Relaxed structures from a DFT study of these cases:
- a 2-atom Bi cluster on graphene
- a single Bi adatom on graphene
- a 3-atom Bi cluster on graphene
- a 4-atom Bi cluster on graphene
- a 5-atom Bi cluster on graphene
- a 6-atom Bi cluster on graphene

They can include metastable forms and reference structures, such as a clean host or a free molecule. Learned potentials proposed many of the starting structures, and made any amorphous part.

A slab (Bi6C50), relaxed in r2SCAN+rVV10:
56
Lattice="12.2745 0 0 6.1372 10.63 0 0 0 18.5" pbc="T T F"
C -0.001 0 1.956
C 2.453 -0.001 1.951
C 4.909 -0.001 1.986
C 7.364 -0.001 2.015
C 9.819 0 1.998
C 1.228 0.709 1.951
C 3.683 0.709 1.972
C 6.138 0.709 2.008
C 8.594 0.709 2.013
C 11.048 0.71 1.977
C 1.226 2.125 1.97
C 3.681 2.125 1.993
C 6.136 2.125 2.017
C 8.591 2.126 2.016
C 11.046 2.126 1.991
C 2.456 2.835 1.99
C 4.911 2.835 2.014
C 7.366 2.835 2.023
C 9.821 2.835 2.01
C 12.275 2.835 1.987
C 2.454 4.251 2.013
C 4.909 4.251 2.022
C 7.364 4.251 2.022
C 9.819 4.252 2.015
C 12.273 4.251 2.008
C 3.683 4.961 2.022
C 6.138 4.961 2.021
C 8.593 4.962 2.015
C 11.048 4.961 2.014
C 13.503 4.961 2.017
C 3.681 6.377 2.024
C 6.137 6.377 2.009
C 8.591 6.378 1.999
C 11.046 6.378 2.011
C 13.501 6.378 2.024
C 4.911 7.087 2.012
C 7.366 7.087 1.989
C 9.82 7.088 1.995
C 12.275 7.087 2.016
C 14.73 7.087 2.024
C 4.909 8.504 1.995
C 7.364 8.504 1.965
C 9.818 8.504 1.974
C 12.273 8.504 2.009
C 14.728 8.504 2.019
C 6.138 9.214 1.968
C 8.593 9.213 1.953
C 11.048 9.213 1.988
C 13.503 9.213 2.016
C 15.958 9.213 2.005
Bi 3.652 0.053 5.688
Bi 1.2 1.869 5.691
Bi 8.003 8.268 5.673
Bi 17.827 10.085 5.674
Bi 12.581 0.644 8.289
Bi 8.889 9.463 8.286

A slab (Bi6C50), relaxed in r2SCAN+rVV10:
56
Lattice="12.2745 0 0 6.1372 10.63 0 0 0 18.5" pbc="T T F"
C 4.909 -0.001 1.994
C 7.364 -0.001 2.015
C 9.819 -0.001 1.992
C 12.273 0 1.954
C 1.228 0.709 1.96
C 3.683 0.709 1.983
C 6.138 0.709 2.013
C 8.594 0.709 2.01
C 11.048 0.709 1.975
C 1.226 2.125 1.983
C 3.682 2.125 2.003
C 6.136 2.125 2.021
C 8.591 2.126 2.016
C 11.046 2.125 1.992
C 2.456 2.835 2.003
C 4.911 2.835 2.019
C 7.366 2.835 2.023
C 9.821 2.835 2.01
C 12.275 2.835 1.994
C 2.454 4.251 2.019
C 4.909 4.252 2.023
C 7.364 4.252 2.02
C 9.819 4.251 2.015
C 12.273 4.251 2.012
C 3.683 4.961 2.023
C 6.138 4.961 2.018
C 8.593 4.961 2.012
C 11.048 4.961 2.014
C 13.503 4.961 2.02
C 3.681 6.378 2.018
C 6.136 6.378 2.001
C 8.591 6.378 1.993
C 11.046 6.378 2.01
C 13.501 6.378 2.023
C 4.911 7.087 2.001
C 7.366 7.087 1.981
C 9.82 7.088 1.992
C 12.275 7.087 2.015
C 14.73 7.087 2.02
C 4.909 8.504 1.981
C 7.364 8.504 1.959
C 9.818 8.504 1.975
C 12.273 8.504 2.01
C 14.728 8.504 2.012
C 6.138 9.214 1.959
C 8.593 9.213 1.954
C 11.048 9.213 1.993
C 13.503 9.213 2.015
C 15.958 9.213 1.993
C 8.591 10.629 1.96
Bi 12.882 1.307 5.685
Bi 7.936 7.826 5.687
Bi 17.55 9.318 5.689
Bi 9.405 10.445 5.683
Bi 8.671 9.14 8.291
Bi 18.292 10.629 8.293

A slab (Bi6C50, net moment 2 μB), relaxed in r2SCAN+rVV10:
56
Lattice="12.2745 0 0 6.1372 10.63 0 0 0 18.5" pbc="T T F"
C 0 0 2.018
C 2.455 0 2.02
C 4.91 0.001 2.016
C 7.365 0 2.012
C 9.82 0 2.013
C 1.228 0.709 2.014
C 3.682 0.709 2.016
C 6.138 0.709 2.016
C 8.592 0.709 2.014
C 11.047 0.709 2.012
C 1.227 2.126 1.993
C 3.682 2.126 2.003
C 6.137 2.126 2.014
C 8.592 2.126 2.013
C 11.047 2.126 1.997
C 2.454 2.835 1.987
C 4.909 2.835 2.003
C 7.364 2.835 2.014
C 9.819 2.834 2
C 12.274 2.835 1.983
C 2.454 4.252 1.968
C 4.91 4.252 1.994
C 7.365 4.252 2.013
C 9.819 4.252 1.993
C 12.274 4.252 1.966
C 3.682 4.96 1.976
C 6.137 4.96 2.007
C 8.592 4.961 2.007
C 11.047 4.961 1.974
C 13.502 4.96 1.957
C 3.682 6.378 1.978
C 6.138 6.378 2.013
C 8.593 6.378 2.013
C 11.047 6.378 1.978
C 13.502 6.377 1.955
C 4.91 7.086 2.003
C 7.365 7.087 2.021
C 9.82 7.087 2.003
C 12.276 7.087 1.967
C 14.729 7.087 1.968
C 4.91 8.504 2.013
C 7.365 8.504 2.025
C 9.82 8.504 2.014
C 12.275 8.504 1.989
C 14.729 8.504 1.988
C 6.137 9.213 2.023
C 8.592 9.212 2.024
C 11.048 9.213 2.008
C 13.502 9.213 1.996
C 15.957 9.213 2.007
Bi 11.348 4.006 5.611
Bi 3.536 4.167 5.621
Bi 11.97 6.914 5.643
Bi 14.978 7.022 5.658
Bi 13.601 3.353 7.453
Bi 13.484 6.325 8.184

A slab (Bi6C50), relaxed in r2SCAN+rVV10:
56
Lattice="12.2745 0 0 6.1372 10.63 0 0 0 18.5" pbc="T T F"
C 0 0.001 1.966
C 2.455 0 1.993
C 4.91 0 2.011
C 7.365 0 1.992
C 9.819 0.001 1.966
C 1.228 0.709 1.968
C 3.682 0.709 2.003
C 6.137 0.708 2.003
C 8.592 0.709 1.968
C 11.047 0.709 1.958
C 1.228 2.125 1.969
C 3.682 2.126 2.003
C 6.137 2.126 2.003
C 8.592 2.126 1.968
C 11.047 2.126 1.958
C 2.455 2.834 1.993
C 4.91 2.834 2.011
C 7.365 2.834 1.992
C 9.819 2.834 1.967
C 12.275 2.834 1.968
C 2.456 4.252 2.008
C 4.91 4.252 2.018
C 7.364 4.252 2.008
C 9.819 4.252 1.99
C 12.275 4.252 1.991
C 3.683 4.961 2.02
C 6.137 4.961 2.02
C 8.591 4.961 2.007
C 11.047 4.96 2.002
C 13.502 4.96 2.008
C 3.682 6.378 2.022
C 6.137 6.378 2.021
C 8.592 6.378 2.019
C 11.047 6.378 2.019
C 13.502 6.377 2.02
C 4.91 7.087 2.018
C 7.365 7.087 2.019
C 9.82 7.087 2.022
C 12.275 7.086 2.022
C 14.729 7.087 2.019
C 4.91 8.504 2.001
C 7.365 8.504 2.007
C 9.82 8.504 2.02
C 12.275 8.504 2.02
C 14.729 8.504 2.007
C 6.137 9.213 1.989
C 8.592 9.213 2.008
C 11.047 9.213 2.018
C 13.502 9.213 2.007
C 15.957 9.213 1.989
Bi 9.521 2.917 5.642
Bi 12.576 2.899 5.644
Bi 6.422 10.521 5.641
Bi 15.641 10.538 5.639
Bi 9.513 1.411 8.251
Bi 12.564 1.393 8.253

A slab (Bi6C50), relaxed in r2SCAN+rVV10:
56
Lattice="12.2745 0 0 6.1372 10.63 0 0 0 18.5" pbc="T T F"
C 0 0 1.998
C 2.455 0 2.016
C 4.91 0 2.02
C 7.364 -0.001 2.005
C 9.819 0 1.993
C 1.227 0.709 2.001
C 3.683 0.709 2.016
C 6.137 0.709 2.006
C 8.592 0.709 1.984
C 11.047 0.709 1.979
C 1.227 2.126 1.989
C 3.682 2.126 2.009
C 6.137 2.127 1.991
C 8.592 2.126 1.962
C 11.047 2.127 1.96
C 2.455 2.834 2.002
C 4.91 2.835 2.002
C 7.365 2.835 1.967
C 9.82 2.835 1.954
C 12.275 2.835 1.966
C 2.455 4.252 2.004
C 4.91 4.252 2.004
C 7.364 4.252 1.97
C 9.82 4.252 1.961
C 12.275 4.252 1.974
C 3.683 4.961 2.013
C 6.138 4.96 1.995
C 8.592 4.96 1.971
C 11.047 4.961 1.975
C 13.503 4.96 1.997
C 3.682 6.378 2.02
C 6.137 6.378 2.01
C 8.591 6.378 1.995
C 11.047 6.378 2.001
C 13.502 6.378 2.014
C 4.91 7.087 2.02
C 7.364 7.087 2.01
C 9.819 7.086 2.009
C 12.275 7.086 2.016
C 14.729 7.086 2.022
C 4.91 8.504 2.018
C 7.365 8.504 2.018
C 9.819 8.504 2.023
C 12.274 8.504 2.024
C 14.729 8.504 2.021
C 6.137 9.213 2.014
C 8.592 9.213 2.021
C 11.047 9.213 2.025
C 13.502 9.212 2.02
C 15.957 9.213 2.014
Bi 11.197 1.61 5.624
Bi 8.164 1.991 5.578
Bi 11.538 4.601 5.642
Bi 8.506 4.98 5.604
Bi 11.325 3.097 8.243
Bi 8.294 3.465 8.202

A slab (Bi6C50), relaxed in PBEsol:
56
Lattice="12.294 0 0 6.147 10.6469 0 0 0 18.5294" pbc="T T F"
C 0.001 0.001 1.985
C 2.459 0 1.996
C 4.918 0 2.007
C 7.376 0.001 1.996
C 9.835 0.001 1.985
C 1.23 0.711 1.983
C 3.689 0.71 2.001
C 6.146 0.711 2.001
C 8.605 0.71 1.982
C 11.065 0.71 1.979
C 1.23 2.129 1.983
C 3.688 2.129 2.001
C 6.147 2.13 2.001
C 8.605 2.129 1.982
C 11.065 2.128 1.98
C 2.459 2.839 1.997
C 4.918 2.84 2.007
C 7.376 2.839 1.996
C 9.835 2.838 1.985
C 12.294 2.838 1.985
C 4.917 4.259 2.013
C 7.377 4.259 2.007
C 9.836 4.258 1.999
C 12.295 4.258 1.999
C 14.752 4.259 2.008
C 3.687 4.968 2.016
C 6.147 4.968 2.016
C 8.607 4.968 2.009
C 11.065 4.969 2.006
C 13.523 4.97 2.009
C 3.689 6.388 2.017
C 6.147 6.387 2.017
C 8.605 6.388 2.016
C 11.064 6.389 2.016
C 13.524 6.39 2.017
C 4.918 7.098 2.016
C 7.376 7.098 2.016
C 9.835 7.098 2.018
C 12.294 7.098 2.018
C 14.754 7.098 2.016
C 4.918 8.518 2.005
C 7.377 8.517 2.008
C 9.835 8.517 2.016
C 12.294 8.518 2.016
C 14.752 8.518 2.009
C 6.147 9.227 1.998
C 8.606 9.228 2.007
C 11.064 9.227 2.013
C 13.523 9.228 2.007
C 15.982 9.227 1.998
Bi 9.543 2.921 5.785
Bi 12.592 2.904 5.787
Bi 6.428 10.545 5.784
Bi 15.673 10.562 5.782
Bi 9.533 1.415 8.392
Bi 12.581 1.398 8.394

A slab (Bi6C50), relaxed in rev-vdW-DF2:
56
Lattice="12.3195 0 0 6.1598 10.669 0 0 0 18.5679" pbc="T T F"
C 0.001 0.001 1.974
C 2.464 0 2
C 4.928 0 2.019
C 7.391 0.001 1.999
C 9.855 0.001 1.974
C 1.233 0.712 1.976
C 3.696 0.711 2.011
C 6.159 0.712 2.01
C 8.623 0.711 1.975
C 11.088 0.711 1.965
C 1.233 2.134 1.976
C 3.696 2.134 2.011
C 6.16 2.134 2.01
C 8.623 2.133 1.975
C 11.088 2.133 1.965
C 2.464 2.845 2
C 4.928 2.845 2.019
C 7.392 2.845 1.999
C 9.855 2.844 1.975
C 12.32 2.844 1.975
C 4.927 4.268 2.026
C 7.392 4.268 2.015
C 9.857 4.267 1.997
C 12.32 4.267 1.997
C 14.782 4.268 2.015
C 3.695 4.978 2.028
C 6.16 4.978 2.027
C 8.625 4.978 2.014
C 11.088 4.979 2.008
C 13.551 4.98 2.015
C 3.696 6.401 2.029
C 6.16 6.401 2.029
C 8.623 6.401 2.027
C 11.087 6.402 2.026
C 13.552 6.403 2.027
C 4.928 7.113 2.026
C 7.391 7.113 2.027
C 9.855 7.112 2.03
C 12.319 7.113 2.03
C 14.784 7.113 2.027
C 4.928 8.536 2.007
C 7.392 8.535 2.014
C 9.855 8.535 2.027
C 12.32 8.536 2.027
C 14.783 8.536 2.014
C 6.16 9.247 1.996
C 8.624 9.247 2.015
C 11.087 9.246 2.026
C 13.552 9.247 2.014
C 16.015 9.247 1.996
Bi 9.553 2.936 5.697
Bi 12.629 2.919 5.698
Bi 6.453 10.558 5.696
Bi 15.696 10.575 5.694
Bi 9.544 1.419 8.322
Bi 12.617 1.402 8.324
